Relaxed structures from a DFT study of the hcp Ru(0001) / 11 atomic planes of Ta-terminated WC-type TaN(0001) / hcp Ru(0001) junction

They can include metastable forms and reference structures, such as a clean host or a free molecule. Learned potentials proposed many of the starting structures, and made any amorphous part.

The stack (N65Ru160Ta78), relaxed in r2SCAN under constraints:
303
Lattice="10.7408 0 0 -5.3704 9.3018 0 0 0 50" pbc="T T F"
Ru 0 1.55 6.5
Ru 2.685 1.55 6.5
Ru 5.37 1.55 6.5
Ru 8.056 1.55 6.5
Ru -1.343 3.876 6.5
Ru 1.343 3.876 6.5
Ru 4.028 3.876 6.5
Ru 6.713 3.876 6.5
Ru -2.685 6.201 6.5
Ru 0 6.201 6.5
Ru 2.685 6.201 6.5
Ru 5.37 6.201 6.5
Ru -4.028 8.527 6.5
Ru -1.343 8.527 6.5
Ru 1.343 8.527 6.5
Ru 4.028 8.527 6.5
Ru 0 0 8.639
Ru 2.685 0 8.639
Ru 5.37 0 8.639
Ru 8.056 0 8.639
Ru -1.343 2.325 8.639
Ru 1.343 2.325 8.639
Ru 4.028 2.325 8.639
Ru 6.713 2.325 8.639
Ru -2.685 4.651 8.639
Ru 0 4.651 8.639
Ru 2.685 4.651 8.639
Ru 5.37 4.651 8.639
Ru -4.028 6.976 8.639
Ru -1.343 6.976 8.639
Ru 1.343 6.976 8.639
Ru 4.028 6.976 8.639
Ru -0.005 1.536 10.783
Ru 2.695 1.545 10.776
Ru 5.379 1.558 10.784
Ru 8.054 1.551 10.787
Ru -1.341 3.864 10.784
Ru 1.339 3.859 10.759
Ru 4.043 3.881 10.758
Ru 6.727 3.88 10.783
Ru -2.687 6.199 10.791
Ru -0.011 6.194 10.776
Ru 2.671 6.212 10.758
Ru 5.368 6.213 10.776
Ru -4.03 8.529 10.791
Ru -1.341 8.527 10.791
Ru 1.331 8.537 10.783
Ru 4.016 8.532 10.784
Ru 2.687 4.651 12.836
Ru 2.693 0 12.926
Ru 5.364 0.031 12.935
Ru 8.027 0.01 12.925
Ru 1.355 2.285 12.886
Ru 6.735 2.346 12.925
Ru 9.403 2.297 12.925
Ru 4.059 2.352 12.89
Ru -2.655 4.641 12.934
Ru 0.007 4.611 12.889
Ru 5.4 4.682 12.884
Ru -4.033 6.985 12.924
Ru -1.348 6.97 12.925
Ru 1.3 6.987 12.884
Ru 3.989 6.992 12.888
Ru 5.345 9.282 12.935
Ru 1.443 3.791 14.949
Ru 4.053 4.006 14.948
Ru 2.559 6.156 14.946
Ru 2.78 1.544 15.044
Ru -0.056 6.122 15.042
Ru 5.329 6.287 15.041
Ru 0.044 1.481 15.096
Ru 8.055 1.551 15.111
Ru 5.38 1.663 15.094
Ru -1.25 3.809 15.093
Ru 6.752 3.951 15.095
Ru -2.705 6.241 15.09
Ru -3.988 8.521 15.092
Ru -1.372 8.492 15.091
Ru 1.255 8.519 15.096
Ru 3.92 8.478 15.095
Ta 4.756 0.557 17.353
Ta 1.779 1.34 17.355
Ta -1.089 2.053 17.375
Ta 6.809 2.689 17.374
Ta 3.889 3.348 17.355
Ta 0.94 4.251 17.356
Ta -1.907 4.897 17.353
Ta 5.994 5.527 17.354
Ta 3.201 6.353 17.354
Ta 0.26 7.084 17.356
Ta -2.691 7.751 17.373
Ta 5.185 8.498 17.353
Ta 2.312 9.212 17.374
N 3.077 0.121 18.817
N 0.174 0.846 18.846
N 5.156 2.24 18.843
N 2.231 2.992 18.81
N -0.65 3.708 18.843
N 7.224 4.385 18.846
N 4.336 5.094 18.809
N 1.463 5.865 18.81
N -1.444 6.57 18.817
N 6.402 7.261 18.816
N 3.526 8.003 18.842
N 0.634 8.721 18.845
N 8.047 1.55 18.867
Ta 4.738 0.595 20.244
Ta 1.842 1.314 20.239
Ta 3.91 3.453 20.235
Ta 1.023 4.181 20.236
Ta -1.866 4.893 20.244
Ta 5.985 5.596 20.238
Ta 3.098 6.317 20.234
Ta 0.205 7.042 20.239
Ta -2.693 7.751 20.24
Ta 5.159 8.463 20.244
Ta -1.043 2.031 20.255
Ta 6.806 2.738 20.255
Ta 2.269 9.182 20.255
N 3.087 0.119 21.681
N 0.199 0.834 21.687
N 8.048 1.55 21.695
N 5.151 2.263 21.686
N 2.26 2.982 21.679
N -0.627 3.702 21.687
N 7.222 4.412 21.686
N 4.33 5.123 21.677
N 1.441 5.845 21.678
N -1.451 6.561 21.681
N 6.397 7.271 21.68
N 3.508 7.986 21.686
N 0.612 8.705 21.687
Ta 4.742 0.595 23.118
Ta 1.85 1.312 23.116
Ta -1.041 2.028 23.122
Ta 6.808 2.742 23.121
Ta 3.915 3.457 23.113
Ta 1.025 4.175 23.114
Ta -1.866 4.89 23.118
Ta 5.983 5.603 23.114
Ta 3.092 6.319 23.113
Ta 0.199 7.037 23.116
Ta -2.693 7.751 23.116
Ta 5.157 8.466 23.117
Ta 2.265 9.181 23.122
N 4.33 5.127 24.548
N 3.09 0.119 24.553
N 0.2 0.835 24.554
N 8.048 1.549 24.556
N 5.156 2.264 24.552
N 2.264 2.981 24.55
N -0.628 3.697 24.554
N 7.222 4.412 24.552
N 1.437 5.843 24.55
N -1.454 6.559 24.553
N 6.396 7.274 24.551
N 3.504 7.989 24.552
N 0.612 8.704 24.555
Ta 4.744 0.595 25.991
Ta 1.852 1.312 25.989
Ta -1.04 2.027 25.991
Ta 6.809 2.741 25.989
Ta 3.917 3.457 25.983
Ta 1.023 4.173 25.987
Ta -1.868 4.89 25.99
Ta 5.982 5.605 25.983
Ta 3.09 6.319 25.983
Ta 0.197 7.035 25.99
Ta -2.693 7.753 25.99
Ta 5.157 8.468 25.988
Ta 2.265 9.18 25.991
N 3.094 0.121 27.426
N 0.201 0.837 27.425
N 8.049 1.546 27.426
N 5.16 2.262 27.419
N 2.264 2.981 27.418
N -0.631 3.697 27.425
N 7.222 4.412 27.418
N 4.33 5.127 27.409
N 1.433 5.841 27.418
N -1.457 6.56 27.426
N 6.397 7.279 27.418
N 3.504 7.99 27.418
N 0.612 8.701 27.426
Ta 3.922 3.458 28.85
Ta 5.979 5.609 28.849
Ta 3.088 6.316 28.849
Ta 4.75 0.593 28.87
Ta 1.858 1.318 28.865
Ta -1.04 2.027 28.866
Ta 6.811 2.739 28.861
Ta 1.021 4.173 28.86
Ta -1.876 4.891 28.866
Ta 0.192 7.03 28.869
Ta -2.695 7.759 28.869
Ta 5.157 8.471 28.861
Ta 2.267 9.173 28.866
N 4.329 5.128 30.237
N 3.116 0.141 30.294
N 0.208 0.846 30.287
N 8.054 1.537 30.288
N 5.178 2.279 30.262
N 2.286 2.997 30.259
N -0.641 3.698 30.288
N 7.197 4.424 30.259
N 1.438 5.818 30.261
N -1.486 6.569 30.294
N 6.373 7.286 30.261
N 3.506 7.962 30.259
N 0.618 8.672 30.295
Ta 4.853 0.629 31.75
Ta 1.913 1.36 31.749
Ta -1.039 2.027 31.732
Ta 3.964 3.488 31.73
Ta -1.94 4.917 31.75
Ta 5.933 5.631 31.73
Ta 3.091 6.266 31.73
Ta 0.172 6.925 31.749
Ta -2.777 7.828 31.748
Ta 6.837 2.774 31.751
Ta 1.038 4.135 31.751
Ta 5.116 8.475 31.751
Ta 2.276 9.105 31.75
Ru 9.684 0.518 34.014
Ru 0.277 2.769 34.013
Ru 2.904 2.798 34.008
Ru 5.57 2.756 34.009
Ru 8.402 2.799 34.013
Ru 4.333 5.13 33.993
Ru 7.064 5.06 34.008
Ru 1.659 5.243 34.011
Ru 5.77 7.388 34.012
Ru 3.03 7.53 34.009
Ru 1.592 0.4 34.063
Ru 6.978 0.564 34.063
Ru -0.942 5.124 34.061
Ru 4.207 0.433 34.157
Ru -2.279 7.371 34.157
Ru 0.33 7.586 34.156
Ru 0.301 1.247 36.18
Ru 2.949 1.265 36.22
Ru 5.637 1.269 36.216
Ru 8.356 1.262 36.18
Ru -1.028 3.58 36.179
Ru 1.642 3.611 36.17
Ru 4.305 3.589 36.18
Ru 6.994 3.56 36.17
Ru -2.367 5.864 36.22
Ru 0.337 5.931 36.215
Ru 3.013 5.925 36.18
Ru 5.681 5.876 36.18
Ru -3.715 8.191 36.216
Ru 4.364 8.22 36.17
Ru 1.678 8.261 36.22
Ru -1.035 8.231 36.269
Ru 1.638 0.471 38.329
Ru 4.32 0.49 38.347
Ru 7.017 0.491 38.328
Ru 9.703 0.476 38.314
Ru 0.308 2.805 38.314
Ru 2.98 2.814 38.322
Ru 5.665 2.809 38.32
Ru 8.359 2.807 38.314
Ru -1.026 5.124 38.329
Ru 1.658 5.137 38.32
Ru 4.333 5.13 38.318
Ru 7.014 5.116 38.322
Ru -2.383 7.438 38.346
Ru 5.678 7.443 38.321
Ru 0.322 7.461 38.347
Ru 3.005 7.459 38.322
Ru 0.306 1.254 40.466
Ru 2.991 1.254 40.466
Ru 5.676 1.254 40.466
Ru 8.362 1.254 40.466
Ru -1.037 3.579 40.466
Ru 1.649 3.579 40.466
Ru 4.334 3.579 40.466
Ru 7.019 3.579 40.466
Ru -2.379 5.905 40.466
Ru 0.306 5.905 40.466
Ru 2.991 5.905 40.466
Ru 5.676 5.905 40.466
Ru -3.722 8.23 40.466
Ru -1.037 8.23 40.466
Ru 1.649 8.23 40.466
Ru 4.334 8.23 40.466
Ru 1.649 0.479 42.605
Ru 4.334 0.479 42.605
Ru 7.019 0.479 42.605
Ru 9.704 0.479 42.605
Ru 0.306 2.804 42.605
Ru 2.991 2.804 42.605
Ru 5.676 2.804 42.605
Ru 8.362 2.804 42.605
Ru -1.037 5.13 42.605
Ru 1.649 5.13 42.605
Ru 4.334 5.13 42.605
Ru 7.019 5.13 42.605
Ru -2.379 7.455 42.605
Ru 0.306 7.455 42.605
Ru 2.991 7.455 42.605
Ru 5.676 7.455 42.605

The stack (N65Ru160Ta78), relaxed in r2SCAN under constraints:
303
Lattice="10.7408 0 0 -5.3704 9.3018 0 0 0 50" pbc="T T F"
Ru 0 1.55 6.5
Ru 2.685 1.55 6.5
Ru 5.37 1.55 6.5
Ru 8.056 1.55 6.5
Ru -1.343 3.876 6.5
Ru 1.343 3.876 6.5
Ru 4.028 3.876 6.5
Ru 6.713 3.876 6.5
Ru -2.685 6.201 6.5
Ru 0 6.201 6.5
Ru 2.685 6.201 6.5
Ru 5.37 6.201 6.5
Ru -4.028 8.527 6.5
Ru -1.343 8.527 6.5
Ru 1.343 8.527 6.5
Ru 4.028 8.527 6.5
Ru 0 0 8.639
Ru 2.685 0 8.639
Ru 5.37 0 8.639
Ru 8.056 0 8.639
Ru -1.343 2.325 8.639
Ru 1.343 2.325 8.639
Ru 4.028 2.325 8.639
Ru 6.713 2.325 8.639
Ru -2.685 4.651 8.639
Ru 0 4.651 8.639
Ru 2.685 4.651 8.639
Ru 5.37 4.651 8.639
Ru -4.028 6.976 8.639
Ru -1.343 6.976 8.639
Ru 1.343 6.976 8.639
Ru 4.028 6.976 8.639
Ru 2.681 1.537 10.783
Ru 5.38 1.545 10.777
Ru -0.002 1.551 10.787
Ru 8.064 1.557 10.784
Ru -1.329 3.88 10.782
Ru 1.345 3.864 10.784
Ru 4.024 3.858 10.759
Ru 6.729 3.881 10.758
Ru -2.687 6.213 10.775
Ru -0.001 6.199 10.791
Ru 2.674 6.193 10.775
Ru 5.357 6.212 10.757
Ru -4.04 8.532 10.784
Ru -1.345 8.53 10.791
Ru 1.344 8.527 10.791
Ru 4.016 8.537 10.782
Ru 5.373 4.65 12.836
Ru 5.378 0 12.926
Ru 8.048 0.031 12.935
Ru 10.711 0.011 12.924
Ru -1.322 2.346 12.925
Ru 1.347 2.298 12.925
Ru 4.039 2.285 12.888
Ru 6.743 2.352 12.891
Ru 0.03 4.641 12.934
Ru 2.693 4.611 12.89
Ru -2.655 4.683 12.884
Ru -1.348 6.985 12.924
Ru 1.337 6.969 12.925
Ru 3.985 6.986 12.882
Ru 6.674 6.992 12.887
Ru -2.711 9.283 12.935
Ru 6.741 4.005 14.948
Ru 5.247 6.157 14.94
Ru 5.463 1.542 15.045
Ru 4.132 3.792 14.954
Ru 2.632 6.122 15.042
Ru -2.728 6.289 15.039
Ru 2.726 1.481 15.098
Ru -0.004 1.552 15.111
Ru 8.063 1.661 15.095
Ru 1.435 3.809 15.093
Ru -1.302 3.951 15.094
Ru -0.02 6.241 15.09
Ru -4.138 8.479 15.093
Ru -1.304 8.523 15.092
Ru 1.312 8.491 15.09
Ru 3.94 8.515 15.094
Ta 7.425 0.558 17.353
Ta 4.45 1.34 17.354
Ta 1.581 2.053 17.374
Ta -1.262 2.689 17.374
Ta 6.555 3.349 17.355
Ta 3.608 4.249 17.357
Ta 0.762 4.896 17.352
Ta -2.078 5.525 17.353
Ta 5.869 6.354 17.353
Ta 2.927 7.085 17.356
Ta -0.022 7.752 17.372
Ta -2.885 8.498 17.353
Ta 4.982 9.213 17.374
N 5.746 0.121 18.816
N 2.844 0.846 18.846
N 7.825 2.241 18.842
N 4.9 2.992 18.811
N 2.019 3.708 18.844
N -0.848 4.384 18.846
N 7.005 5.095 18.809
N 4.132 5.865 18.809
N 1.225 6.569 18.817
N -1.67 7.26 18.816
N -4.545 8.003 18.841
N 3.304 8.722 18.845
N -0.024 1.551 18.867
Ta 7.408 0.596 20.244
Ta 4.511 1.314 20.239
Ta 6.579 3.453 20.235
Ta 3.692 4.182 20.236
Ta 0.803 4.893 20.243
Ta -2.087 5.596 20.238
Ta 5.767 6.318 20.234
Ta 2.874 7.043 20.238
Ta -0.024 7.751 20.239
Ta -2.912 8.463 20.244
Ta 1.626 2.031 20.255
Ta -1.266 2.738 20.255
Ta 4.939 9.183 20.255
N 5.756 0.12 21.68
N 2.868 0.834 21.687
N -0.024 1.55 21.695
N 7.82 2.264 21.686
N 4.93 2.983 21.679
N 2.043 3.702 21.686
N -0.85 4.412 21.686
N 6.999 5.124 21.678
N 4.111 5.846 21.678
N 1.218 6.561 21.679
N -1.675 7.271 21.679
N -4.564 7.986 21.686
N 3.281 8.706 21.686
Ta 7.411 0.596 23.117
Ta 4.519 1.312 23.115
Ta 1.629 2.028 23.122
Ta -1.264 2.742 23.122
Ta 6.584 3.458 23.115
Ta 3.694 4.175 23.114
Ta 0.803 4.89 23.116
Ta -2.09 5.603 23.114
Ta 5.761 6.319 23.114
Ta 2.869 7.037 23.114
Ta -0.024 7.751 23.113
Ta -2.915 8.465 23.117
Ta 4.934 9.182 23.122
N 1.216 6.559 24.548
N 5.759 0.119 24.55
N 2.868 0.834 24.554
N -0.024 1.55 24.557
N 7.824 2.266 24.554
N 4.933 2.981 24.551
N 2.043 3.697 24.552
N -0.851 4.412 24.552
N 6.998 5.127 24.551
N 4.108 5.843 24.55
N -1.677 7.273 24.55
N -4.568 7.989 24.554
N 3.281 8.706 24.553
Ta 7.412 0.598 25.988
Ta 4.52 1.311 25.988
Ta 1.63 2.026 25.991
Ta -1.263 2.743 25.991
Ta 6.585 3.458 25.989
Ta 3.695 4.173 25.987
Ta 0.803 4.889 25.984
Ta -2.091 5.604 25.986
Ta 5.758 6.321 25.989
Ta 2.868 7.037 25.984
Ta -0.025 7.751 25.982
Ta -2.917 8.466 25.99
Ta 4.933 9.183 25.993
N 5.76 0.12 27.418
N 2.869 0.83 27.425
N -0.021 1.551 27.428
N 7.827 2.269 27.424
N 4.934 2.979 27.423
N 2.045 3.693 27.419
N -0.85 4.412 27.418
N 6.995 5.129 27.423
N 4.106 5.843 27.418
N 1.216 6.559 27.41
N -1.681 7.272 27.416
N -4.573 7.991 27.427
N 3.282 8.711 27.421
Ta 0.806 4.889 28.85
Ta -0.026 7.748 28.849
Ta 7.414 0.602 28.861
Ta 4.523 1.304 28.863
Ta 1.636 2.023 28.868
Ta -1.257 2.749 28.867
Ta 6.585 3.46 28.864
Ta 3.694 4.171 28.86
Ta -2.093 5.603 28.859
Ta 5.75 6.322 28.865
Ta 2.863 7.042 28.852
Ta -2.921 8.46 28.866
Ta 4.932 9.189 28.875
N 1.209 6.56 30.238
N 5.76 0.098 30.259
N 2.876 0.798 30.287
N 0.004 1.57 30.297
N 7.837 2.283 30.287
N 4.936 2.972 30.286
N 2.058 3.707 30.261
N -0.83 4.427 30.257
N 6.987 5.129 30.283
N 4.076 5.855 30.261
N -1.672 7.248 30.254
N -4.594 7.993 30.302
N 3.258 8.723 30.273
Ta 7.37 0.619 31.746
Ta 4.525 1.253 31.746
Ta 1.734 2.047 31.747
Ta 6.586 3.457 31.731
Ta 3.71 4.201 31.749
Ta 0.84 4.919 31.73
Ta 5.689 6.329 31.743
Ta 2.807 7.065 31.732
Ta -0.031 7.706 31.731
Ta -2.92 8.351 31.744
Ta -1.189 2.796 31.754
Ta -2.072 5.567 31.753
Ta 4.865 9.255 31.762
Ru 6.462 2.017 34.014
Ru 3.778 2.065 34.049
Ru -0.311 4.327 34.007
Ru 2.378 4.264 33.996
Ru 5.19 4.302 34.022
Ru 7.8 4.288 34.006
Ru 1.13 6.623 33.994
Ru 3.881 6.582 34.024
Ru -1.548 6.753 34.013
Ru 2.557 8.892 34.026
Ru -0.187 9.028 33.998
Ru 9.103 1.903 34.072
Ru 0.98 1.955 34.134
Ru 6.573 6.665 34.066
Ru -2.913 9.109 34.123
Ru 5.212 8.9 34.215
Ru 6.513 0.425 36.171
Ru 9.17 0.407 36.232
Ru 3.827 0.465 36.202
Ru -0.269 2.783 36.218
Ru 2.421 2.778 36.205
Ru 5.142 2.77 36.178
Ru 7.82 2.763 36.18
Ru -1.573 5.124 36.175
Ru 1.092 5.095 36.178
Ru 3.784 5.069 36.167
Ru 6.499 5.097 36.181
Ru -2.879 7.447 36.217
Ru -0.203 7.431 36.178
Ru 2.466 7.382 36.188
Ru 5.164 7.378 36.241
Ru 1.116 0.452 36.272
Ru 1.103 2.006 38.345
Ru 3.8 2 38.322
Ru 6.485 1.987 38.313
Ru 9.162 1.987 38.333
Ru -0.237 4.327 38.323
Ru 2.45 4.318 38.319
Ru 5.144 4.318 38.314
Ru 7.831 4.317 38.316
Ru 1.117 6.639 38.319
Ru 3.797 6.626 38.327
Ru 6.502 6.636 38.335
Ru -1.559 6.65 38.321
Ru -2.896 8.974 38.344
Ru -0.215 8.97 38.32
Ru 2.457 8.953 38.326
Ru 5.141 8.954 38.355
Ru 1.117 0.441 40.467
Ru 3.802 0.441 40.467
Ru 6.487 0.441 40.467
Ru 9.172 0.441 40.467
Ru -0.226 2.766 40.467
Ru 2.459 2.766 40.467
Ru 5.145 2.766 40.467
Ru 7.83 2.766 40.467
Ru -1.569 5.092 40.467
Ru 1.117 5.092 40.467
Ru 3.802 5.092 40.467
Ru 6.487 5.092 40.467
Ru -2.911 7.417 40.467
Ru -0.226 7.417 40.467
Ru 2.459 7.417 40.467
Ru 5.145 7.417 40.467
Ru 1.117 1.991 42.606
Ru 3.802 1.991 42.606
Ru 6.487 1.991 42.606
Ru 9.172 1.991 42.606
Ru -0.226 4.316 42.606
Ru 2.459 4.316 42.606
Ru 5.145 4.316 42.606
Ru 7.83 4.316 42.606
Ru -1.568 6.642 42.606
Ru 1.117 6.642 42.606
Ru 3.802 6.642 42.606
Ru 6.487 6.642 42.606
Ru -2.911 8.967 42.606
Ru -0.226 8.967 42.606
Ru 2.459 8.967 42.606
Ru 5.145 8.967 42.606

The stack (N65Ru160Ta78), relaxed in r2SCAN under constraints:
303
Lattice="10.7408 0 0 -5.3704 9.3018 0 0 0 50" pbc="T T F"
Ru 0 1.55 6.5
Ru 2.685 1.55 6.5
Ru 5.37 1.55 6.5
Ru 8.056 1.55 6.5
Ru -1.343 3.876 6.5
Ru 1.343 3.876 6.5
Ru 4.028 3.876 6.5
Ru 6.713 3.876 6.5
Ru -2.685 6.201 6.5
Ru 0 6.201 6.5
Ru 2.685 6.201 6.5
Ru 5.37 6.201 6.5
Ru -4.028 8.527 6.5
Ru -1.343 8.527 6.5
Ru 1.343 8.527 6.5
Ru 4.028 8.527 6.5
Ru 0 0 8.639
Ru 2.685 0 8.639
Ru 5.37 0 8.639
Ru 8.056 0 8.639
Ru -1.343 2.325 8.639
Ru 1.343 2.325 8.639
Ru 4.028 2.325 8.639
Ru 6.713 2.325 8.639
Ru -2.685 4.651 8.639
Ru 0 4.651 8.639
Ru 2.685 4.651 8.639
Ru 5.37 4.651 8.639
Ru -4.028 6.976 8.639
Ru -1.343 6.976 8.639
Ru 1.343 6.976 8.639
Ru 4.028 6.976 8.639
Ru -0.001 1.55 10.742
Ru 5.374 1.549 10.79
Ru 8.043 1.534 10.766
Ru 2.699 1.556 10.77
Ru -1.356 3.886 10.769
Ru 1.334 3.895 10.767
Ru 4.025 3.879 10.794
Ru 6.71 3.873 10.794
Ru -2.686 6.206 10.79
Ru -0.011 6.207 10.786
Ru 2.681 6.198 10.79
Ru 5.374 6.201 10.794
Ru -4.008 8.524 10.767
Ru -1.333 8.532 10.786
Ru 1.342 8.516 10.787
Ru 4.025 8.511 10.769
Ru 9.372 2.314 12.835
Ru 1.344 2.355 12.837
Ru -5.346 9.287 12.835
Ru 2.72 0.029 12.897
Ru 4.045 2.333 12.933
Ru 6.724 2.3 12.928
Ru -0.042 4.668 12.898
Ru 2.657 4.654 12.928
Ru 5.369 4.652 12.933
Ru 8.039 4.664 12.934
Ru -4.012 6.999 12.928
Ru -1.346 7 12.933
Ru 1.325 6.961 12.932
Ru 4.026 6.957 12.935
Ru 0.021 9.294 12.932
Ru 2.692 9.258 12.897
Ru -0.003 1.55 14.818
Ru 8.131 1.46 15.027
Ru 2.647 1.676 15.042
Ru -1.437 3.78 15.043
Ru 1.221 3.85 15.032
Ru 4.157 8.496 15.043
Ru -3.988 8.642 15.029
Ru 5.411 1.571 15.123
Ru 4.035 3.917 15.08
Ru 6.669 3.86 15.079
Ru -2.726 6.226 15.124
Ru -0.076 6.201 15.106
Ru 2.682 6.153 15.127
Ru 5.402 6.173 15.081
Ru 1.382 8.461 15.104
Ru -1.304 8.593 15.105
Ta 0.007 1.55 17.319
Ta 5.754 0.108 17.371
Ta 2.905 0.737 17.364
Ta 7.816 2.323 17.369
Ta 4.95 2.968 17.371
Ta 2.14 3.703 17.369
Ta -0.743 4.47 17.365
Ta 7.045 5.123 17.37
Ta 4.128 5.86 17.371
Ta 1.248 6.593 17.372
Ta -1.624 7.253 17.371
Ta -4.572 7.926 17.369
Ta 3.217 8.746 17.364
N 1.235 0.333 18.808
N 9.077 1.092 18.807
N 6.196 1.787 18.847
N 3.316 2.472 18.831
N 0.442 3.224 18.808
N 8.291 3.957 18.833
N 5.375 4.651 18.825
N 2.484 5.372 18.848
N -3.298 6.793 18.847
N 4.516 7.523 18.831
N -0.395 6.096 18.863
N 1.635 8.234 18.863
N -1.231 8.923 18.863
Ta 2.893 0.826 20.247
Ta 0.004 1.55 20.225
Ta 7.857 2.273 20.245
Ta 4.964 2.978 20.249
Ta 2.075 3.69 20.244
Ta -0.814 4.414 20.247
Ta 7.028 5.131 20.249
Ta 4.131 5.843 20.249
Ta -4.549 7.989 20.245
Ta 3.303 8.712 20.247
Ta 5.786 0.121 20.259
Ta 1.245 6.559 20.259
Ta -1.649 7.272 20.259
N 1.238 0.357 21.681
N 9.095 1.077 21.682
N 6.203 1.791 21.69
N 3.31 2.5 21.686
N 0.419 3.215 21.681
N 8.269 3.938 21.688
N 5.375 4.651 21.687
N 2.484 5.363 21.69
N -0.408 6.08 21.696
N -3.304 6.797 21.691
N 4.544 7.514 21.688
N 1.657 8.23 21.696
N -1.237 8.943 21.696
Ta 5.788 0.119 23.126
Ta 2.894 0.833 23.12
Ta 0.004 1.55 23.115
Ta 7.854 2.267 23.121
Ta 4.962 2.981 23.121
Ta 2.07 3.695 23.119
Ta -0.821 4.411 23.122
Ta 7.027 5.128 23.123
Ta 4.135 5.843 23.122
Ta 1.244 6.558 23.127
Ta -1.649 7.273 23.127
Ta -4.542 7.99 23.121
Ta 3.309 8.707 23.122
N 1.242 0.357 24.554
N 9.092 1.073 24.556
N 6.202 1.789 24.557
N 3.309 2.503 24.554
N 0.416 3.218 24.555
N 8.266 3.935 24.558
N 5.375 4.652 24.557
N 2.483 5.366 24.557
N -0.409 6.08 24.561
N -3.301 6.797 24.56
N 4.548 7.513 24.558
N 1.657 8.228 24.56
N -1.235 8.943 24.559
Ta 5.788 0.118 25.994
Ta 2.896 0.834 25.988
Ta 0.002 1.55 25.99
Ta 7.852 2.266 25.994
Ta 4.961 2.982 25.989
Ta 2.068 3.696 25.988
Ta -0.824 4.411 25.995
Ta 7.027 5.129 25.996
Ta 4.135 5.844 25.993
Ta 1.244 6.557 25.996
Ta -1.648 7.273 25.997
Ta -4.54 7.991 25.994
Ta 3.309 8.706 25.995
N 1.243 0.358 27.423
N 9.089 1.074 27.429
N 6.201 1.788 27.423
N 3.309 2.504 27.415
N 0.412 3.217 27.423
N 8.262 3.937 27.431
N 5.375 4.656 27.424
N 2.483 5.366 27.423
N -0.409 6.077 27.432
N -3.298 6.799 27.431
N 4.551 7.515 27.429
N 1.658 8.225 27.43
N -1.231 8.94 27.424
Ta 5.79 0.116 28.866
Ta 2.901 0.834 28.855
Ta -0.001 1.549 28.865
Ta 7.844 2.268 28.871
Ta 4.958 2.986 28.855
Ta 2.067 3.692 28.854
Ta -0.829 4.407 28.874
Ta 7.025 5.136 28.874
Ta 4.136 5.847 28.866
Ta 1.246 6.55 28.871
Ta -1.641 7.271 28.875
Ta -4.534 7.996 28.87
Ta 3.309 8.705 28.87
N 3.308 2.504 30.242
N 1.265 0.373 30.264
N 9.078 1.075 30.293
N 6.176 1.8 30.264
N 0.417 3.194 30.266
N 8.234 3.946 30.3
N 5.352 4.663 30.267
N 2.485 5.339 30.264
N -0.402 6.048 30.299
N -3.275 6.819 30.299
N 4.557 7.524 30.292
N 1.662 8.215 30.293
N -1.214 8.957 30.267
Ta 2.942 0.864 31.735
Ta 4.911 3.007 31.735
Ta 2.07 3.643 31.735
Ta 3.31 8.706 31.737
Ta 5.815 0.15 31.757
Ta 0.017 1.511 31.756
Ta 7.78 2.293 31.754
Ta -0.848 4.301 31.754
Ta 6.944 5.206 31.754
Ta 4.095 5.852 31.756
Ta 1.255 6.483 31.755
Ta -1.538 7.307 31.755
Ta -4.478 8.038 31.754
Ru 4.542 0.133 34.013
Ru 9.99 0.147 34.017
Ru 1.876 0.177 34.013
Ru 7.374 0.176 34.018
Ru 6.037 2.438 34.014
Ru 3.306 2.507 33.998
Ru 0.631 2.621 34.016
Ru 4.742 4.766 34.017
Ru 2.001 4.908 34.014
Ru 3.285 7.197 34.019
Ru 8.771 2.503 34.067
Ru 5.933 7.079 34.068
Ru 0.58 7.243 34.067
Ru 7.431 4.749 34.165
Ru -0.699 4.964 34.16
Ru -2.193 7.113 34.16
Ru 5.966 0.937 36.175
Ru 0.614 0.989 36.175
Ru 3.277 0.967 36.184
Ru 8.684 0.958 36.184
Ru 7.346 3.242 36.226
Ru -0.691 3.309 36.221
Ru 1.985 3.303 36.185
Ru 4.653 3.254 36.185
Ru 0.65 5.639 36.224
Ru 3.335 5.598 36.175
Ru 5.997 5.569 36.221
Ru -3.45 7.945 36.225
Ru -0.762 7.948 36.22
Ru 1.958 7.942 36.185
Ru 4.642 7.927 36.185
Ru -2.064 5.609 36.274
Ru 1.952 0.192 38.327
Ru 4.636 0.187 38.325
Ru 7.331 0.185 38.319
Ru 10.02 0.183 38.319
Ru 0.629 2.515 38.326
Ru 3.305 2.508 38.323
Ru 5.986 2.493 38.328
Ru 8.687 2.502 38.334
Ru 1.976 4.837 38.327
Ru 4.65 4.821 38.326
Ru 0.618 7.17 38.333
Ru 3.304 7.156 38.319
Ru 5.98 7.151 38.334
Ru -0.707 4.839 38.352
Ru 7.329 4.816 38.352
Ru -2.079 7.17 38.352
Ru 0.62 0.957 40.471
Ru 3.305 0.957 40.471
Ru 5.991 0.957 40.471
Ru 8.676 0.957 40.471
Ru -0.722 3.283 40.471
Ru 1.963 3.283 40.471
Ru 4.648 3.283 40.471
Ru 7.333 3.283 40.471
Ru -2.065 5.608 40.471
Ru 0.62 5.608 40.471
Ru 3.305 5.608 40.471
Ru 5.991 5.608 40.471
Ru -3.408 7.934 40.471
Ru -0.722 7.934 40.471
Ru 1.963 7.934 40.471
Ru 4.648 7.934 40.471
Ru 1.963 0.182 42.61
Ru 4.648 0.182 42.61
Ru 7.333 0.182 42.61
Ru 10.018 0.182 42.61
Ru 0.62 2.507 42.61
Ru 3.305 2.507 42.61
Ru 5.991 2.507 42.61
Ru 8.676 2.507 42.61
Ru -0.722 4.833 42.61
Ru 1.963 4.833 42.61
Ru 4.648 4.833 42.61
Ru 7.333 4.833 42.61
Ru -2.065 7.158 42.61
Ru 0.62 7.158 42.61
Ru 3.305 7.158 42.61
Ru 5.991 7.158 42.61
